Relaxed structures from a DFT study of these cases, among others:
- the reaction In(C2H5)2* + F* + C2H6(g) → In(C2H5)3* + HF(g) at a top In atom (originally bonded to 3 O and 3 F) on fluorinated bixbyite In2O3(111), with 3.4 F per nm²
- the reaction In(C2H5)3* → In vacancy + In(C2H5)3(g) at a top In atom (originally bonded to 3 O and 3 F) on fluorinated bixbyite In2O3(111), with 3.4 F per nm²
- the reaction In* + 3 F* → In vacancy + InF3(g) at a top In atom (originally bonded to 3 O and 3 F) on fluorinated bixbyite In2O3(111), with 3.4 F per nm²
- the reaction In* + 3 F* + 3 C2H6(g) → In vacancy + In(C2H5)3(g) + 3 HF(g) at a top In atom (originally bonded to 3 O and 3 F) on fluorinated bixbyite In2O3(111), with 3.4 F per nm²
- gaseous In(C2H5)3
- the reaction In(C2H5)2* + F* + Zn(C2H5)2(g) → In(C2H5)3* + ZnF(C2H5)(g) at a top In atom (originally bonded to 3 O and 3 F) on fluorinated bixbyite In2O3(111), with 3.4 F per nm²
- the reaction In* + 3 F* + 3 Zn(C2H5)2(g) → In vacancy + In(C2H5)3(g) + 3 ZnF(C2H5)(g) at a top In atom (originally bonded to 3 O and 3 F) on fluorinated bixbyite In2O3(111), with 3.4 F per nm²
- a top In atom (originally bonded to 3 O and 3 F) carrying 2 C2H5 (the surface has 2 F fewer) on fluorinated bixbyite In2O3(111), with 3.4 F per nm²

They can include metastable forms and reference structures, such as a clean host or a free molecule. Learned potentials proposed many of the starting structures, and made any amorphous part.

A slab (6 C, 9 F, 15 H, 48 In and 66 O atoms), relaxed in r2SCAN+rVV10 with the first 43 atoms held:
144
Lattice="14.3236 0 0 -7.1618 12.4046 0 0 0 27.5" pbc="T T F"
F 4.151 0.143 6.001
F 12.12 3.526 6
F 5.206 8.733 6
F -0.077 6.39 6.285
F 1.662 9.144 6.285
F -1.592 9.274 6.285
O 3.451 6.006 6.653
O -3.689 6.41 6.653
O 0.23 12.391 6.653
O 8.844 3.03 6.839
O 5.36 3.228 6.839
O 7.274 6.145 6.839
O 10.521 0.148 6.889
O 2.026 3.216 6.889
O 8.93 9.039 6.889
In -1.907 5.341 7.19
In 3.485 8.084 7.189
In -1.586 11.382 7.19
In 3.672 1.929 7.34
In 7.034 1.99 7.258
In 10.812 2.217 7.339
In 9.079 5.097 7.258
In 5.366 5.315 7.258
In 6.993 8.256 7.339
In -0.003 8.269 7.433
In 1.715 5.209 7.535
In -3.512 8.311 7.535
In 1.789 11.287 7.535
In 0.351 2.24 7.654
In -5.401 10.977 7.653
In 5.042 11.591 7.654
O 1.878 0.639 7.798
O 12.827 1.309 7.797
O 6.772 10.455 7.797
O -0.246 4.362 8.107
O 3.502 10.012 8.106
O -3.265 10.432 8.107
O 5.278 0.785 8.201
O 11.001 4.179 8.202
O 5.2 7.438 8.201
O -1.668 7.31 8.318
O 1.661 7.307 8.317
O -0.001 10.191 8.318
O 7.302 2.244 9.369
O 5.443 4.956 9.362
O 8.728 5.216 9.359
O 7.472 8.191 9.545
O 10.529 1.843 9.56
O 3.469 2.361 9.567
O 1.946 4.883 9.719
O -3.903 8.267 9.72
O 1.953 11.655 9.72
O 0.27 2.018 9.831
O -5.537 11.112 9.795
O 5.243 11.653 9.816
In 6.873 10.195 10.138
In 2.035 0.832 10.171
In 5.377 1.323 10.203
In 10.483 4 10.191
In 5.618 7.079 10.195
In 12.523 1.321 10.26
In -0.014 4.137 10.276
In -3.561 10.338 10.282
In 3.571 10.338 10.302
In 7.153 4.143 10.378
In 1.784 6.921 10.448
In -2.056 7.401 10.449
In 0.279 10.49 10.452
In 8.775 1.191 10.559
In 3.796 4.218 10.553
In 8.917 7.002 10.553
O -0.288 6.293 10.784
O 1.845 9.001 10.782
O -1.559 9.498 10.78
O -1.924 3.438 10.929
O 5.13 9.014 10.887
O -3.223 12.344 10.916
O 6.863 0.067 11.091
O 10.845 5.904 11.094
O 3.787 6.413 11.092
O 5.525 3.095 11.434
O 8.87 3.303 11.419
O 7.07 6.071 11.431
O 1.712 0.919 12.232
O 7.155 10.376 12.171
O 12.309 1.068 12.353
O 0.323 4 12.409
O -3.845 10.109 12.415
O 3.526 10.665 12.433
O 9.043 0.826 12.678
O 3.226 4.21 12.709
O 9.208 7.489 12.691
In -0.32 6.037 12.936
O 1.541 6.964 12.911
O -1.894 7.593 12.91
In 2.118 9.108 12.94
In -1.763 9.681 12.933
O 0.371 10.263 12.89
In -1.618 2.987 13.1
In 5.416 9.521 13.077
In -3.803 12.281 13.118
In 7.106 0.096 13.21
In 10.714 6.092 13.207
In 3.695 6.227 13.211
In 1.798 2.698 13.253
In 8.616 9.469 13.27
In 8.881 2.922 13.485
In 5.137 3.198 13.524
In 7.338 6.331 13.521
In 10.939 0.079 13.596
O -1.866 11.61 13.746
O -1.929 4.992 13.79
O 3.839 8.217 13.756
O 6.948 2.145 13.93
O 8.966 5.018 13.923
O 5.507 5.274 13.904
O 3.62 1.835 14.022
O 6.953 8.309 14.025
O 10.839 2.529 14.218
F 5.377 11.142 14.401
F 0.043 2.464 14.464
F -5.062 11.089 14.487
H 1.67 11.621 15.04
C 2.619 12.018 15.443
H 3.391 10.038 15.891
H 9.44 0.507 15.994
H 12.917 0.589 16.234
In 10.957 2.413 16.325
H 8.947 4.197 16.33
H 7.592 2.066 16.428
C 3.218 10.99 16.398
H -0.726 2.135 16.659
H 4.196 11.303 16.764
C 12.79 1.444 16.906
C 9.185 3.425 17.067
C 7.98 2.524 17.342
H 2.571 10.801 17.261
H 7.159 3.101 17.779
H 8.215 1.72 18.042
H 9.496 3.94 17.98
C 12.831 1.029 18.375
H 12.042 0.318 18.629
H 13.785 0.552 18.615
H 12.722 1.885 19.045

A molecule (6 C, 15 H and 1 In atoms), relaxed in r2SCAN+rVV10:
22
pbc="F F F"
In -0.026 0.014 -0.007
C 0.26 1.259 1.766
C 1.298 2.366 1.598
H 0.53 0.593 2.592
H -0.716 1.676 2.035
H 1.028 3.054 0.793
H 2.283 1.964 1.349
H 1.416 2.966 2.506
C 1.158 0.402 -1.802
C 0.862 -0.53 -2.975
H 0.996 1.447 -2.083
H 2.212 0.34 -1.512
H -0.18 -0.458 -3.295
H 1.483 -0.307 -3.848
H 1.038 -1.576 -2.715
C -1.481 -1.614 0.021
C -2.107 -1.877 1.389
H -0.983 -2.511 -0.361
H -2.251 -1.371 -0.718
H -2.628 -0.997 1.772
H -1.354 -2.145 2.134
H -2.835 -2.695 1.361

A molecule (12 C, 30 H and 2 In atoms), relaxed in r2SCAN+rVV10:
44
pbc="F F F"
In 0.442 -1.299 0.474
C 0.444 -2.634 -1.252
C -0.896 -3.314 -1.524
H 1.215 -3.385 -1.056
H 0.779 -2.07 -2.125
H -1.683 -2.589 -1.75
H -1.238 -3.896 -0.665
H -0.842 -3.998 -2.377
C -0.238 -1.763 2.489
C -0.045 -0.62 3.482
H 0.299 -2.657 2.819
H -1.292 -2.049 2.425
H -0.608 0.269 3.189
H 1.003 -0.32 3.557
H -0.375 -0.89 4.491
C 2.162 0.189 0.581
C 3.242 -0.813 1.033
H 2.02 0.949 1.352
H 2.532 0.696 -0.316
H 2.957 -1.332 1.954
H 4.196 -0.316 1.233
H 3.433 -1.577 0.275
In 0.075 1.39 -0.778
C 0.307 3.232 0.354
C -0.216 3.145 1.785
H -0.206 4.024 -0.199
H 1.369 3.493 0.343
H 0.31 2.381 2.362
H -1.278 2.888 1.814
H -0.1 4.091 2.324
C 0.59 0.902 -2.84
C -0.551 0.252 -3.62
H 0.939 1.806 -3.344
H 1.449 0.228 -2.784
H -1.379 0.947 -3.778
H -0.229 -0.087 -4.61
H -0.958 -0.618 -3.099
C -1.752 0.275 0.016
C -2.803 1.192 -0.638
H -1.842 0.334 1.102
H -1.98 -0.755 -0.276
H -2.663 2.24 -0.356
H -3.819 0.918 -0.338
H -2.769 1.14 -1.729

A molecule (12 C, 30 H and 2 In atoms), relaxed in r2SCAN+rVV10:
44
pbc="F F F"
In 0.469 0.668 1.108
C -0.614 0.004 2.879
C 0.288 -0.653 3.924
H -1.123 0.874 3.303
H -1.401 -0.682 2.555
H 1.061 0.032 4.277
H 0.802 -1.531 3.522
H -0.274 -0.986 4.802
C -0.83 1.92 -0.37
C 0.037 2.796 -1.272
H -1.19 2.498 0.493
H -1.773 1.676 -0.875
H 0.402 2.245 -2.141
H 0.914 3.171 -0.742
H -0.513 3.665 -1.647
C 2.516 1.409 1.001
C 3.228 1.114 -0.317
H 3.061 0.965 1.839
H 2.493 2.486 1.193
H 2.736 1.604 -1.16
H 3.25 0.044 -0.54
H 4.267 1.46 -0.306
In -0.941 -0.599 -1.091
C -2.835 -1.198 -0.18
C -3.672 -0.037 0.35
H -2.596 -1.894 0.628
H -3.4 -1.768 -0.923
H -3.967 0.652 -0.445
H -3.128 0.549 1.095
H -4.594 -0.386 0.827
C 0.823 -1.682 0.003
C 0.19 -2.906 0.666
H 1.313 -1.949 -0.939
H 1.669 -1.344 0.616
H -0.555 -3.381 0.022
H 0.937 -3.669 0.909
H -0.322 -2.642 1.593
C -0.417 -0.311 -3.185
C 1.071 -0.437 -3.496
H -0.791 0.677 -3.47
H -0.995 -1.032 -3.769
H 1.444 -1.442 -3.283
H 1.674 0.254 -2.903
H 1.288 -0.234 -4.55
